Relaxed surfaces of TiV4W (F-43m)

Miller indices refer to the conventional cell with roughly a = 7.0 Å. A slab's termination, or an adsorbate's site, needn't be the most stable one. Unless it was free, the lattice is the bulk crystal's, which may come from another functional.

A (100) slab (4 Ti, 16 V and 4 W atoms), relaxed in r2SCAN with the first 9 atoms held:
24
Lattice="4.9486 0 0 0 4.9486 0 0 0 27.8599" pbc="T T F"
V 0 1.24 11.746
V 0 3.709 11.746
W 2.474 0 12.619
V 1.234 2.474 13.492
V 3.714 2.474 13.492
Ti 0 0 14.368
V 2.474 1.234 15.245
V 2.474 3.714 15.245
W 0 2.474 16.118
Ti 0 0 7.676
V 2.474 1.315 8.269
V 2.474 3.634 8.269
W 0 2.474 9.202
V 1.266 0 10.009
V 3.683 0 10.009
Ti 2.474 2.474 10.867
V 1.226 0 16.984
V 3.722 0 16.984
Ti 2.474 2.474 17.818
V 0 1.257 18.796
V 0 3.691 18.796
W 2.474 0 19.411
V 1.548 2.474 20.477
V 3.4 2.474 20.477

A (100) slab (8 Ti, 32 V and 8 W atoms), relaxed in r2SCAN:
48
Lattice="6.9984 0 0 0 6.9984 0 0 0 28.7367" pbc="T T F"
Ti 0 0 7.745
V 4.089 0.814 8.239
V 6.184 2.909 8.239
V 0.814 4.089 8.239
V 2.909 6.184 8.239
W 1.635 1.635 9.275
W 5.364 5.364 9.275
V 4.37 2.629 9.897
V 2.629 4.37 9.897
V 6.081 0.917 10.02
V 0.917 6.081 10.02
Ti 3.499 0 10.894
Ti 0 3.499 10.894
V 2.629 2.629 11.715
V 4.369 4.369 11.715
V 0.872 0.872 11.783
V 6.127 6.127 11.783
W 5.243 1.756 12.597
W 1.756 5.243 12.597
V 2.626 0.879 13.498
V 0.879 2.626 13.498
V 6.12 4.372 13.498
V 4.372 6.12 13.498
Ti 3.499 3.499 14.349
Ti 0 0 14.387
V 4.378 0.873 15.239
V 6.126 2.621 15.239
V 0.873 4.378 15.239
V 2.621 6.126 15.239
W 1.743 1.743 16.14
W 5.255 5.255 16.14
V 6.128 0.87 17.022
V 4.371 2.628 16.954
V 2.628 4.371 16.954
V 0.87 6.128 17.022
Ti 3.499 0 17.843
Ti 0 3.499 17.843
V 2.582 2.582 18.716
V 4.416 4.416 18.716
V 0.871 0.871 18.84
V 6.128 6.128 18.84
W 5.134 1.865 19.461
W 1.865 5.134 19.461
V 2.685 0.59 20.498
V 0.59 2.685 20.498
V 6.409 4.314 20.498
V 4.314 6.409 20.498
Ti 3.499 3.499 20.991

A (311) slab (5 Ti, 20 V and 5 W atoms), relaxed in r2SCAN with the first 11 atoms held:
30
Lattice="4.9486 0 0 -2.4743 8.2063 0 0 0 24.4985" pbc="T T F"
V 1.234 2.612 10.533
V 3.714 2.612 10.533
V 0 6.716 10.538
W 2.474 5.222 10.798
V 2.474 0.743 11.59
Ti 0 4.476 12.381
V 2.474 2.986 12.648
V -1.234 7.088 12.643
V 1.234 7.088 12.643
W 0 1.492 12.908
V 2.474 5.219 13.7
V 0 0.278 7.535
V 0 2.049 8.336
Ti 2.474 3.662 8.295
V -1.324 6.354 8.448
V 1.324 6.354 8.448
W 2.474 0.733 8.849
V 0 4.445 9.471
Ti 2.474 8.191 10.315
Ti 2.474 0.757 14.468
V 1.218 3.343 14.715
V 3.731 3.343 14.715
V 2.474 7.451 14.856
W 0 5.899 15.007
V 0 1.484 15.866
Ti 2.474 5.104 16.405
W 2.474 2.278 16.815
V 0 3.742 16.913
V -0.948 7.78 16.854
V 0.948 7.78 16.854

A (111) slab (4 Ti, 16 V and 4 W atoms), relaxed in r2SCAN with the first 8 atoms held:
24
Lattice="4.9486 0 0 -2.4743 4.2856 0 0 0 29.388" pbc="T T F"
W 0 0 12.927
V 2.474 1.429 13.435
Ti 0 2.857 13.937
V 1.24 0.716 15.451
V 3.709 0.716 15.451
V 2.474 2.854 15.451
W 0 2.857 16.967
V 0 0 17.476
V 0 1.4 7.464
V -1.262 3.586 7.464
V 1.262 3.586 7.464
W 2.474 1.429 8.875
V 0 2.857 9.392
Ti 0 0 9.897
V -1.233 2.145 11.418
V 1.233 2.145 11.418
V 0 4.281 11.418
Ti 2.474 1.429 17.963
V 0 1.435 19.483
V -1.231 3.568 19.483
V 1.231 3.568 19.483
W 2.474 1.429 20.855
V 0 2.857 21.524
Ti 0 0 21.813

A (110) slab (5 Ti, 20 V and 5 W atoms), relaxed in r2SCAN with the first 12 atoms held:
30
Lattice="4.9486 0 0 0 6.9984 0 0 0 25.8772" pbc="T T F"
V 1.234 0.877 11.084
V 3.714 0.877 11.084
Ti 2.474 3.499 11.084
W 0 5.249 11.084
V 0 2.622 12.319
V 2.474 6.122 12.324
Ti 0 0 13.559
W 2.474 1.75 13.559
V 1.24 4.376 13.559
V 3.709 4.376 13.559
V 0 2.622 14.799
V 2.474 6.122 14.793
V 0 2.327 7.5
V 2.474 6.498 7.489
V 1.244 4.37 8.527
V 3.705 4.37 8.527
W 2.474 1.759 8.75
Ti 0 6.969 8.722
V 0 2.651 9.803
V 2.474 6.084 9.792
V 1.239 0.887 16.009
V 3.71 0.887 16.009
Ti 2.474 3.531 16.047
W 0 5.245 16.104
V 0 2.655 17.321
V 2.474 6.156 17.326
W 2.474 1.855 18.213
Ti 0 0.052 18.38
V 1.253 4.379 18.507
V 3.695 4.379 18.507

A (210) slab (7 Ti, 28 V and 7 W atoms), relaxed in r2SCAN with the first 16 atoms held:
42
Lattice="6.9984 0 0 -3.4992 7.8244 0 0 0 25.6906" pbc="T T F"
Ti 0 6.26 10.888
V 4.376 1.173 11.277
V 2.622 5.083 11.28
W -1.75 3.912 11.671
V 2.622 2.741 12.061
V -2.622 6.652 12.065
Ti 0 1.565 12.453
V 2.622 0.389 12.845
V 0.877 4.303 12.842
W 1.75 7.042 13.236
V 4.376 1.957 13.63
V -0.877 5.871 13.626
Ti 3.499 4.695 14.018
V -0.877 3.518 14.41
V -2.622 7.432 14.407
W 1.75 2.347 14.8
V 4.104 5.081 7.541
Ti 3.489 7.66 7.984
V -0.755 6.726 8.19
V 1.253 2.655 8.305
V 4.127 0.348 8.849
W 1.777 5.49 8.769
V -0.833 4.302 8.854
Ti 3.545 3.213 9.432
V 6.11 1.928 9.619
V -2.564 5.852 9.717
W 1.715 0.766 10.104
V 0.858 3.502 10.452
V 2.582 7.445 10.511
V 6.104 1.16 15.188
V 0.89 5.057 15.233
Ti 3.468 0.003 15.504
V 4.281 2.754 15.98
V 2.622 6.608 15.991
W -1.69 5.499 16.211
V 0.867 0.402 16.822
V 2.733 4.337 16.841
Ti -0.019 3.122 17.016
V 2.604 1.84 17.513
W 5.056 0.734 17.562
V 0.704 6.008 17.638
V -0.788 7.123 18.156

A (331) slab (7 Ti, 28 V and 7 W atoms), relaxed in r2SCAN with the first 14 atoms held:
42
Lattice="4.9486 0 0 2.4743 10.7852 0 0 0 25.3771" pbc="T T F"
W 2.474 9.65 11.184
V 4.949 3.403 11.382
Ti 4.949 7.947 11.585
V 1.24 5.395 12.187
V 3.709 5.395 12.187
V 4.949 10.784 12.19
W 2.474 2.838 12.789
V 2.474 7.377 12.988
Ti 4.949 1.135 13.191
V 4.949 3.972 13.796
V 3.714 9.368 13.792
V 6.183 9.368 13.792
W 4.949 6.812 14.395
V 2.474 0.565 14.593
V 1.348 4.108 7.494
V 3.601 4.108 7.494
V 4.949 9.913 7.456
V 2.474 6.19 8.132
W 2.474 1.685 8.273
Ti 4.949 0.026 8.507
V 4.949 2.899 8.91
V 3.725 8.227 8.948
V 6.172 8.227 8.948
W 4.949 5.631 9.522
V 4.949 10.173 9.788
Ti 2.474 3.986 10.015
V 2.474 6.814 10.532
V 1.245 1.446 10.634
V 3.704 1.446 10.634
Ti 2.474 5.12 14.791
V 1.246 2.57 15.358
V 3.702 2.57 15.358
V 2.474 7.952 15.442
W 4.949 0.068 15.947
V 4.949 4.642 16.211
Ti 4.949 9.031 16.333
V 2.474 1.032 17.028
V 3.641 6.519 17.076
V 6.256 6.519 17.076
W 2.474 3.866 17.277
V 2.474 8.876 17.615
Ti 4.949 2.279 17.736

A (211) slab (8 Ti, 32 V and 8 W atoms), relaxed in r2SCAN with the first 18 atoms held:
48
Lattice="4.9486 0 0 0 12.1215 0 0 0 25.459" pbc="T T F"
Ti 0 0 10.943
V 0 4.542 10.943
W 0 9.091 10.943
V 2.474 10.608 10.946
V 1.234 2.526 11.656
V 3.714 2.526 11.656
V 2.474 0.502 12.372
W 2.474 5.051 12.372
V 0 6.567 12.375
Ti 2.474 8.081 12.372
V 1.24 10.608 13.084
V 3.709 10.608 13.084
W 0 1.01 13.8
V 2.474 2.526 13.803
Ti 0 4.041 13.8
V 0 8.583 13.8
V 1.234 6.567 14.513
V 3.714 6.567 14.513
V 1.561 2.987 7.429
V 3.388 2.987 7.429
V 2.474 6.118 7.913
V 0 0.531 8.164
Ti 0 7.899 8.189
W 0 5.08 8.406
V 1.168 10.623 8.82
V 3.781 10.623 8.82
V 0 2.496 9.442
W 2.474 1.013 9.504
V 2.474 8.558 9.453
Ti 2.474 4.072 9.675
V 1.261 6.589 10.221
V 3.688 6.589 10.221
V 2.474 4.564 15.238
W 2.474 9.079 15.246
Ti 2.474 12.115 15.242
V 0 10.591 15.294
V 1.222 2.517 15.877
V 3.727 2.517 15.877
W 0 4.932 16.532
Ti 0 8.056 16.585
V 0 0.501 16.711
V 2.474 6.624 16.734
V 1.34 10.546 17.411
V 3.608 10.546 17.411
W 2.474 1.095 17.803
Ti 2.474 3.896 17.873
V 2.474 8.332 17.913
V 0 2.457 18.112
